Relaxed structures: C2/m Al2O3(100) on R-3m LiRhO2(10-14)

1 cell of Al2O3(100) on 1 of LiRhO2(10-14), with [010] along [1-210]; the film is strained by +4.5% and +3.9% in the plane and −4.0% along its normal. The learned potential PET-MAD placed the film on the substrate, for up to three pairs of terminations. DFT then relaxed up to 6 Å on each side of the interface, with the rest of the substrate held and the rest of the film rigid, and the same atoms of each slab alone.

The interface (16 Al, 9 Li, 42 O and 9 Rh atoms), relaxed in r2SCAN+rVV10:
76
Lattice="3.0343 0 0 0 5.8283 0 0 0 53.76" pbc="T T F"
O 1.513 0.586 7.496
Rh 3.03 1.934 7.451
O 1.513 3.357 7.512
Li 3.031 4.983 7.496
O 0 2.118 9.428
Li 1.505 0.556 9.494
Rh 1.516 3.495 9.552
O 0 4.878 9.615
O 1.519 3.695 11.639
O 1.519 0.66 11.687
Li 3.021 2.197 11.718
Rh 0 5.09 11.653
Rh 1.517 0.844 13.743
Li 1.517 3.758 13.743
O 0 5.278 13.696
O 0 2.237 13.791
O 1.517 1.03 15.796
Rh 0 2.424 15.843
Li 0 5.338 15.843
O 1.517 3.817 15.891
Li 1.517 1.089 17.943
O 0 2.61 17.896
Rh 1.517 4.003 17.943
O 0 5.397 17.991
Li 0 2.661 20.023
O 1.518 4.19 19.994
Rh 0.001 5.582 20.037
O 1.518 1.143 20.07
Rh 1.518 1.348 22.127
Li 1.518 4.234 22.126
O 0.001 5.781 22.091
O 0.001 2.747 22.206
O 1.519 1.533 24.143
Li 0 5.806 24.215
Rh 0.002 2.901 24.261
O 1.519 4.29 24.449
O 0.002 3.09 26.294
Al 1.519 4.462 26.329
O 0.002 5.68 26.265
Al 0.002 1.45 27.059
O 1.519 1.488 27.971
O 1.519 4.368 28.185
Al 0.002 4.393 29.107
O 0.002 0.188 29.85
Al 1.519 1.37 29.803
O 0.002 2.782 29.955
O 1.519 1.549 31.672
Al 0.003 2.96 31.835
O 1.52 4.151 31.799
Al 1.522 5.78 32.528
O 0.004 0.016 33.446
O 0.003 2.828 33.666
Al 1.521 2.894 34.583
O 1.522 4.53 35.305
Al 0.004 5.716 35.276
O 1.523 1.293 35.437
O 0.002 0.069 37.146
Al 1.52 1.479 37.309
O 0.003 2.671 37.273
Al 0.004 4.3 38.002
O 1.522 4.363 38.92
O 1.521 1.348 39.14
Al 0.003 1.413 40.057
O 0.005 3.049 40.779
Al 1.521 4.236 40.75
O 0.006 5.64 40.911
O 1.521 4.408 42.618
O 1.522 1.146 42.717
Al 0.005 5.801 42.807
Al 1.523 2.78 43.407
O 0.006 2.816 44.307
O 0.007 5.686 44.666
Al 1.524 5.701 45.614
Al 0.007 2.794 46.111
O 1.524 1.55 46.335
O 1.523 4.03 46.355

The strained slab of C2/m Al2O3(100) alone (16 Al and 24 O atoms), relaxed in r2SCAN+rVV10:
40
Lattice="3.0343 0 0 0 5.8283 0 0 0 33.6" pbc="T T F"
O 0.004 3.15 6.742
O 0.004 5.637 6.761
Al 1.522 4.389 6.982
Al 0.004 1.483 7.481
O 1.522 1.5 8.431
O 1.521 4.369 8.783
Al 0.004 4.407 9.684
Al 1.522 1.387 10.29
O 0.004 0.213 10.367
O 0.005 2.779 10.471
O 1.521 1.546 12.181
Al 0.005 2.956 12.343
O 1.522 4.148 12.307
Al 1.524 5.777 13.037
O 0.007 0.012 13.954
O 0.006 2.825 14.175
Al 1.523 2.89 15.091
O 1.524 4.526 15.813
Al 0.006 5.713 15.784
O 1.526 1.29 15.945
O 0.004 0.065 17.655
Al 1.522 1.476 17.818
O 0.005 2.667 17.782
Al 0.007 4.296 18.511
O 1.524 4.36 19.429
O 1.523 1.344 19.649
Al 0.006 1.41 20.566
O 0.007 3.046 21.288
Al 1.523 4.232 21.259
O 0.008 5.637 21.419
O 1.523 4.405 23.127
O 1.524 1.143 23.225
Al 0.007 5.797 23.315
Al 1.526 2.777 23.916
O 0.009 2.812 24.815
O 0.009 5.683 25.174
Al 1.526 5.698 26.123
Al 0.009 2.791 26.619
O 1.526 1.546 26.843
O 1.525 4.027 26.863
